Relaxed structures: I4/mcm Nb5Si3(100) on Fm-3m MgS(100)

1 cell of Nb5Si3(100) on 4 of MgS(100), with [001] along [001]; the film is strained by +3.3% and +2.5% in the plane and −1.4% along its normal. The learned potential PET-MAD placed the film on the substrate, for up to three pairs of terminations. DFT then relaxed up to 6 Å on each side of the interface, with the rest of the substrate held and the rest of the film rigid, and the same atoms of each slab alone.

The interface (28 Mg, 30 Nb, 28 S and 18 Si atoms), relaxed in r2SCAN+rVV10:
104
Lattice="3.6629 3.6629 0 -7.3259 7.3259 0 0 0 44.8" pbc="T T F"
S -1.833 5.491 6.7
S 1.83 5.491 6.7
S -5.496 9.153 6.7
S -1.833 9.153 6.7
Mg -0.003 3.662 6.883
Mg 3.66 3.662 6.883
Mg -3.666 7.325 6.883
Mg -0.003 7.325 6.883
Mg 1.831 1.831 9.311
Mg -1.832 5.494 9.311
Mg 1.831 5.494 9.311
Mg -1.832 9.156 9.311
S -0.001 3.66 9.391
S -3.664 7.323 9.391
S -0.001 7.323 9.391
S -3.664 10.986 9.391
Mg 0 0 11.955
S -1.831 1.832 11.955
S 1.831 1.832 11.955
Mg -3.663 3.663 11.955
Mg 0 3.663 11.955
S -5.494 5.494 11.955
S -1.831 5.494 11.955
Mg -3.663 7.326 11.955
S 0 0 14.545
Mg -1.831 1.832 14.545
Mg 1.831 1.832 14.545
S -3.663 3.663 14.545
S 0 3.663 14.545
Mg -5.494 5.494 14.545
Mg -1.831 5.494 14.545
S -3.663 7.326 14.545
Mg 0 0 17.135
S -1.831 1.832 17.135
S 1.831 1.832 17.135
Mg -3.663 3.663 17.135
Mg 0 3.663 17.135
S -5.494 5.494 17.135
S -1.831 5.494 17.135
Mg -3.663 7.326 17.135
S -3.612 3.679 19.719
Mg -1.774 5.512 19.691
Mg -5.477 5.552 19.691
S -3.647 7.377 19.719
S 0.01 3.589 19.756
S 3.589 3.673 19.756
Mg 1.783 5.467 19.767
Mg -5.522 9.109 19.767
S -1.702 5.51 22.17
S -5.479 5.625 22.169
Mg -0.154 3.486 22.341
Mg 3.486 3.509 22.341
Mg -3.617 3.935 22.34
Mg -3.391 7.372 22.34
S 1.704 1.71 22.617
S 1.709 5.368 22.616
Nb -0.312 5.627 24.439
Nb -5.362 7.013 24.438
Si -2.839 6.375 25.039
Si -0.951 8.149 25.039
Nb 0.929 2.635 25.09
Nb 2.635 4.592 25.09
Nb -2.103 3.86 25.814
Nb -3.466 8.886 25.814
Si 0.558 4.772 26.71
Si -6.217 7.883 26.71
Nb -4.28 5.995 27.235
Nb -1.33 6.708 27.235
Nb -0.635 2.32 27.829
Nb 2.32 3.028 27.829
Si -2.523 4.222 28.373
Si -3.104 8.465 28.373
Nb 0.171 5.201 29.257
Nb -5.787 7.497 29.257
Si 0.848 2.681 30
Si 2.682 4.513 30
Nb -2.813 6.342 30.001
Nb -0.983 8.174 30
Nb -3.966 9.327 30.749
Nb -1.664 3.36 30.751
Si -0.7 6.063 31.619
Si -4.927 6.62 31.618
Nb 0.498 1.198 32.174
Nb 1.201 4.159 32.173
Nb -3.166 4.861 32.773
Nb -2.462 7.824 32.773
Si -1.261 2.949 33.306
Si -4.374 9.726 33.306
Nb -0.287 5.646 34.186
Nb -5.343 7.037 34.183
Nb 0.846 2.68 34.932
Nb 2.679 4.509 34.933
Si -2.814 6.342 34.959
Si -0.984 8.173 34.959
Nb -2.098 3.796 35.631
Nb -3.533 8.886 35.634
Si 0.602 4.755 36.601
Si -6.229 7.925 36.593
Nb -4.325 6.021 37.11
Nb -1.303 6.663 37.111
Nb -0.74 2.443 37.506
Nb 2.432 2.914 37.506
Si -2.608 4.309 38.133
Si -3.017 8.378 38.138

The strained slab of I4/mcm Nb5Si3(100) alone (30 Nb and 18 Si atoms), relaxed in r2SCAN+rVV10:
48
Lattice="3.6629 3.6629 0 -7.3259 7.3259 0 0 0 26.88" pbc="T T F"
Nb -0.251 5.606 6.64
Nb -5.378 7.07 6.639
Si -2.815 6.338 7.04
Si -0.983 8.169 7.04
Nb 0.848 2.675 7.272
Nb 2.68 4.506 7.27
Nb -2.141 3.833 7.866
Nb -3.489 8.843 7.866
Si 0.566 4.789 8.865
Si -6.195 7.886 8.865
Nb -4.294 5.985 9.283
Nb -1.335 6.69 9.283
Nb -0.619 2.311 9.954
Nb 2.315 3.039 9.954
Si -2.526 4.218 10.444
Si -3.104 8.457 10.443
Nb 0.16 5.194 11.381
Nb -5.789 7.481 11.381
Si 0.847 2.676 12.099
Si 2.681 4.507 12.098
Nb -2.813 6.337 12.1
Nb -0.984 8.169 12.099
Nb -1.665 3.355 12.85
Nb -3.967 9.321 12.848
Si -0.701 6.058 13.718
Si -4.928 6.614 13.717
Nb 0.498 1.193 14.273
Nb 1.2 4.154 14.272
Nb -3.167 4.856 14.872
Nb -2.463 7.819 14.872
Si -1.262 2.944 15.405
Si -4.375 9.72 15.405
Nb -0.288 5.641 16.285
Nb -5.344 7.032 16.282
Nb 0.845 2.674 17.03
Nb 2.678 4.504 17.032
Si -2.814 6.337 17.058
Si -0.985 8.168 17.058
Nb -2.099 3.79 17.73
Nb -3.533 8.881 17.733
Si 0.601 4.749 18.7
Si -6.229 7.919 18.692
Nb -4.326 6.015 19.209
Nb -1.304 6.657 19.209
Nb -0.74 2.437 19.605
Nb 2.431 2.908 19.605
Si -2.609 4.303 20.232
Si -3.018 8.373 20.236

The interface (28 Mg, 30 Nb, 28 S and 18 Si atoms), relaxed in r2SCAN+rVV10:
104
Lattice="3.6629 3.6629 0 -7.3259 7.3259 0 0 0 46.08" pbc="T T F"
S -1.833 5.491 7.101
S 1.83 5.491 7.101
S -5.496 9.153 7.101
S -1.833 9.153 7.101
Mg -0.003 3.662 7.285
Mg 3.66 3.662 7.285
Mg -3.666 7.325 7.285
Mg -0.003 7.325 7.285
Mg 1.831 1.831 9.713
Mg -1.832 5.494 9.713
Mg 1.831 5.494 9.713
Mg -1.832 9.156 9.713
S -0.001 3.66 9.792
S -3.664 7.323 9.792
S -0.001 7.323 9.792
S -3.664 10.986 9.792
Mg 0 0 12.356
S -1.831 1.832 12.356
S 1.831 1.832 12.356
Mg -3.663 3.663 12.356
Mg 0 3.663 12.356
S -5.494 5.494 12.356
S -1.831 5.494 12.356
Mg -3.663 7.326 12.356
S 0 0 14.946
Mg -1.831 1.832 14.946
Mg 1.831 1.832 14.946
S -3.663 3.663 14.946
S 0 3.663 14.946
Mg -5.494 5.494 14.946
Mg -1.831 5.494 14.946
S -3.663 7.326 14.946
Mg 0 0 17.537
S -1.831 1.832 17.537
S 1.831 1.832 17.537
Mg -3.663 3.663 17.537
Mg 0 3.663 17.537
S -5.494 5.494 17.537
S -1.831 5.494 17.537
Mg -3.663 7.326 17.537
S -3.666 3.665 20.139
S -0.017 3.679 20.148
Mg -1.838 5.5 20.056
S -3.661 7.323 20.138
Mg -1.826 9.151 20.056
S -3.648 10.972 20.148
Mg 1.823 1.839 20.174
Mg 1.839 5.486 20.175
S -1.876 5.538 22.643
S -1.788 9.113 22.643
S 1.823 1.837 22.741
S 1.836 5.486 22.742
Mg 0.036 3.624 22.782
Mg 3.624 3.699 22.782
Mg 0.092 7.233 22.769
Mg -3.756 7.418 22.768
Nb -5.178 5.179 25.047
Nb -2.149 5.814 25.047
Si -0.364 4.032 25.67
Si -6.959 6.964 25.671
Nb -3.017 3.021 26.335
Nb -4.308 7.975 26.335
Nb 0.001 1.835 27.139
Nb 1.832 3.666 27.139
Si -3.663 5.498 27.168
Si -1.831 7.328 27.169
Nb -1.184 4.849 27.982
Nb -6.143 6.145 27.983
Si -2.124 2.128 28.735
Si -5.201 8.867 28.736
Nb -4.016 4.02 29.335
Nb -3.309 6.975 29.336
Nb -0.364 0.369 29.892
Nb 0.367 3.302 29.892
Si -1.549 5.218 30.477
Si -2.114 9.437 30.479
Nb -2.512 2.516 31.346
Nb -4.814 8.481 31.348
Si 0.003 1.837 32.096
Si 1.832 3.669 32.097
Nb -3.663 5.499 32.096
Nb -1.829 7.33 32.098
Nb -0.68 4.348 32.847
Nb -6.646 6.651 32.845
Si -3.379 3.388 33.716
Si -3.943 7.608 33.715
Nb -1.473 1.482 34.299
Nb 1.479 2.193 34.298
Nb -5.151 5.165 34.834
Nb -2.163 5.839 34.837
Si -0.279 3.947 35.469
Si -7.045 7.047 35.468
Nb -3 3.014 36.207
Nb -4.319 7.994 36.208
Si -3.659 5.503 36.957
Si -1.826 7.335 36.958
Nb 0.003 1.835 37.111
Nb 1.834 3.669 37.114
Nb -1.199 4.877 37.835
Nb -6.119 6.13 37.837
Si -2.249 2.256 38.59
Si -5.076 8.744 38.593
Nb -4.053 4.064 39.025
Nb -3.266 6.936 39.029

The strained slab of I4/mcm Nb5Si3(100) alone (30 Nb and 18 Si atoms), relaxed in r2SCAN+rVV10:
48
Lattice="3.6629 3.6629 0 -7.3259 7.3259 0 0 0 26.88" pbc="T T F"
Nb -5.133 5.151 6.52
Nb -2.18 5.862 6.52
Si -0.387 4.069 6.944
Si -6.925 6.945 6.945
Nb -3.011 3.03 7.692
Nb -4.301 7.985 7.692
Nb 0.007 1.844 8.43
Nb 1.838 3.675 8.43
Si -3.657 5.507 8.561
Si -1.825 7.338 8.562
Nb -1.175 4.855 9.316
Nb -6.139 6.158 9.317
Si -2.112 2.131 10.06
Si -5.201 8.882 10.061
Nb -4 4.019 10.696
Nb -3.314 6.994 10.697
Nb -0.364 0.383 11.233
Nb 0.377 3.305 11.232
Si -1.543 5.227 11.82
Si -5.771 5.783 11.822
Nb -2.506 2.525 12.689
Nb -4.808 8.49 12.691
Si 0.008 1.846 13.439
Si 1.838 3.677 13.44
Nb -3.657 5.507 13.439
Nb -1.823 7.338 13.441
Nb -0.675 4.356 14.191
Nb -6.64 6.66 14.188
Si -3.374 3.396 15.059
Si -3.937 7.616 15.058
Nb -1.467 1.49 15.642
Nb 1.484 2.201 15.641
Nb -5.146 5.173 16.177
Nb -2.157 5.848 16.18
Si -0.273 3.956 16.812
Si -7.039 7.055 16.811
Nb -2.994 3.023 17.55
Nb -4.313 8.002 17.551
Si -3.653 5.511 18.3
Si -1.821 7.343 18.302
Nb 0.008 1.844 18.454
Nb 1.839 3.677 18.457
Nb -1.193 4.886 19.178
Nb -6.113 6.138 19.18
Si -2.243 2.264 19.933
Si -5.07 8.752 19.936
Nb -4.047 4.073 20.368
Nb -3.26 6.944 20.372

The interface (28 Mg, 30 Nb, 28 S and 18 Si atoms), relaxed in r2SCAN+rVV10:
104
Lattice="3.6629 3.6629 0 -7.3259 7.3259 0 0 0 44.8" pbc="T T F"
S -1.833 5.491 6.745
S 1.83 5.491 6.745
S -5.496 9.153 6.745
S -1.833 9.153 6.745
Mg -0.003 3.662 6.928
Mg 3.66 3.662 6.928
Mg -3.666 7.325 6.928
Mg -0.003 7.325 6.928
Mg 1.831 1.831 9.356
S -0.001 3.66 9.436
Mg -1.832 5.494 9.356
Mg 1.831 5.494 9.356
S -3.664 7.323 9.436
S -0.001 7.323 9.436
Mg -1.832 9.156 9.356
S -3.664 10.986 9.436
Mg 0 0 12
S -1.831 1.832 12
S 1.831 1.832 12
Mg -3.663 3.663 12
Mg 0 3.663 12
S -5.494 5.494 12
S -1.831 5.494 12
Mg -3.663 7.326 12
S 0 0 14.59
Mg -1.831 1.832 14.59
Mg 1.831 1.832 14.59
S -3.663 3.663 14.59
S 0 3.663 14.59
Mg -5.494 5.494 14.59
Mg -1.831 5.494 14.59
S -3.663 7.326 14.59
Mg 0 0 17.18
S -1.831 1.832 17.18
S 1.831 1.832 17.18
Mg -3.663 3.663 17.18
Mg 0 3.663 17.18
S -5.494 5.494 17.18
S -1.831 5.494 17.18
Mg -3.663 7.326 17.18
S -0.005 3.668 19.75
S -7.321 7.321 19.75
Mg -1.85 1.85 19.792
S -3.656 3.656 19.788
Mg -5.465 5.465 19.785
Mg -1.861 5.524 19.784
S -3.67 7.333 19.788
Mg -5.476 9.139 19.792
Mg -0.036 0.036 22.228
Mg 0.036 3.627 22.228
S -1.856 1.856 22.426
S -5.422 5.422 22.423
S -1.904 5.567 22.422
S -5.47 9.133 22.426
Mg -3.629 3.629 22.502
Mg -3.697 7.36 22.504
Si -0.18 3.843 24.772
Si -7.146 7.146 24.772
Nb -5.195 5.196 25.009
Nb -2.13 5.793 25.009
Nb -1.542 1.542 25.533
Nb 1.542 2.121 25.532
Si -3.443 3.443 26.052
Si -3.883 7.546 26.051
Nb -0.72 4.383 27.122
Nb -6.606 6.606 27.122
Si 0 1.831 27.725
Si 1.831 3.663 27.725
Nb -3.663 5.494 27.762
Nb -1.832 7.326 27.762
Nb -2.525 2.525 28.508
Nb -4.801 8.464 28.507
Si -1.569 5.23 29.414
Si -5.758 5.759 29.414
Nb 0.351 3.312 29.93
Nb 3.312 4.014 29.931
Nb -3.312 6.976 30.531
Nb -0.352 7.676 30.531
Si 1.547 5.77 31.086
Si -5.214 8.877 31.084
Nb -1.153 4.814 31.955
Nb -2.514 9.838 31.953
Nb -0.002 1.832 32.703
Nb 1.832 3.663 32.705
Si -3.662 5.496 32.703
Si -1.833 7.328 32.704
Nb -2.985 2.985 33.452
Nb -4.345 8.007 33.455
Si -0.277 3.935 34.34
Si -3.39 10.713 34.339
Nb -5.139 5.14 34.871
Nb -2.186 5.85 34.87
Nb -1.472 1.482 35.529
Nb 1.481 2.189 35.529
Si -3.378 3.382 35.962
Si -3.942 7.606 35.964
Nb -0.657 4.331 36.91
Nb -6.656 6.666 36.908
Nb -3.665 5.496 37.542
Nb -1.825 7.33 37.545
Si 0.004 1.835 37.79
Si 1.837 3.669 37.787
Nb -2.576 2.585 38.172
Nb -4.746 8.418 38.17

The strained slab of I4/mcm Nb5Si3(100) alone (30 Nb and 18 Si atoms), relaxed in r2SCAN+rVV10:
48
Lattice="3.6629 3.6629 0 -7.3259 7.3259 0 0 0 26.88" pbc="T T F"
Si -0.186 3.849 6.593
Si -7.135 7.136 6.592
Nb -5.256 5.257 7.28
Nb -2.064 5.728 7.28
Nb -1.495 1.495 7.614
Nb 1.5 2.163 7.614
Si -3.417 3.417 8.196
Si -3.905 7.568 8.195
Nb -0.712 4.375 9.109
Nb -6.61 6.61 9.109
Si 0.002 1.829 9.786
Si 1.833 3.661 9.786
Nb -3.661 5.493 9.861
Nb -1.83 7.324 9.861
Nb -2.509 2.509 10.595
Nb -4.813 8.476 10.595
Si -1.547 5.209 11.468
Si -5.775 5.776 11.467
Nb -0.349 0.349 12.002
Nb 0.354 3.31 12.001
Nb -3.309 6.975 12.601
Nb -0.35 7.674 12.601
Si 1.549 5.769 13.156
Si -5.212 8.875 13.155
Nb -1.15 4.813 14.025
Nb -6.174 6.174 14.023
Nb 0.001 1.83 14.774
Nb 1.834 3.661 14.775
Si -3.66 5.495 14.774
Si -1.831 7.326 14.774
Nb -2.982 2.983 15.523
Nb -4.343 8.005 15.525
Si -0.275 3.934 16.411
Si -3.388 10.711 16.41
Nb -5.137 5.138 16.941
Nb -2.184 5.848 16.94
Nb -1.47 1.481 17.599
Nb 1.484 2.188 17.6
Si -3.376 3.38 18.032
Si -3.94 7.605 18.034
Nb -0.654 4.33 18.98
Nb -6.653 6.665 18.979
Nb -3.663 5.495 19.613
Nb -1.823 7.329 19.616
Si 0.007 1.833 19.861
Si 1.839 3.668 19.858
Nb -2.574 2.583 20.243
Nb -4.743 8.417 20.241
